Relaxed crystal structures

Ag3TiTe4 (Cmmm), relaxed in r2SCAN+rVV10:
{"group": "Cmmm", "cell": {"a": 8.522, "b": 11.559, "c": 3.988}, "sites": [["Ti", "2a", 0, 0, 0], ["Ag", "2b", 0.5, 0, 0], ["Ag", "4f", 0.25, 0.25, 0.5], ["Te", "4i", 0, 0.2445, 0], ["Te", "4h", 0.2331, 0, 0.5]]}

Ag7Te3Se (Cm), relaxed in r2SCAN+rVV10:
{"group": "Cm", "cell": {"a": 9.333, "b": 9.114, "c": 7.679, "beta": 125.8}, "sites": [["Ag", "2a", 0, 0, 0], ["Ag", "2a", 0.2284, 0, 0.4685], ["Ag", "2a", 0.4606, 0, 0.9335], ["Ag", "4b", 0.0456, 0.2673, 0.4411], ["Ag", "4b", 0.2949, 0.2541, 0.9721], ["Te", "2a", 0.848, 0, 0.2341], ["Te", "4b", 0.4117, 0.264, 0.7034], ["Se", "2a", 0.3594, 0, 0.2097]]}

Ag7Te3S (Cm), relaxed in r2SCAN+rVV10:
{"group": "Cm", "cell": {"a": 9.865, "b": 8.966, "c": 7.331, "beta": 127.28}, "sites": [["Ag", "2a", 0, 0, 0], ["Ag", "2a", 0.2983, 0, 0.5997], ["Ag", "2a", 0.6408, 0, 0.1567], ["Ag", "4b", 0.2128, 0.2335, 0.0347], ["Ag", "4b", 0.4243, 0.2914, 0.5527], ["Te", "2a", 0.6348, 0, 0.7643], ["Te", "4b", 0.078, 0.2429, 0.3003], ["S", "2a", 0.1413, 0, 0.7882]]}

Ag7Te3S (R3m), relaxed in r2SCAN+rVV10:
{"group": "R3m", "cell": {"a": 8.818, "c": 11.425}, "sites": [["S", "3a", 0, 0, 0], ["Te", "9b", 0.1869, 0.8131, 0.2672], ["Ag", "3a", 0, 0, 0.2415], ["Ag", "9b", 0.1677, 0.8323, 0.0097], ["Ag", "9b", 0.882, 0.118, 0.8378]]}

Ag2Te (Fm-3m), relaxed in r2SCAN+rVV10:
{"group": "Fm-3m", "cell": {"a": 6.645}, "sites": [["Te", "4a", 0, 0, 0], ["Ag", "8c", 0.25, 0.25, 0.25]]}
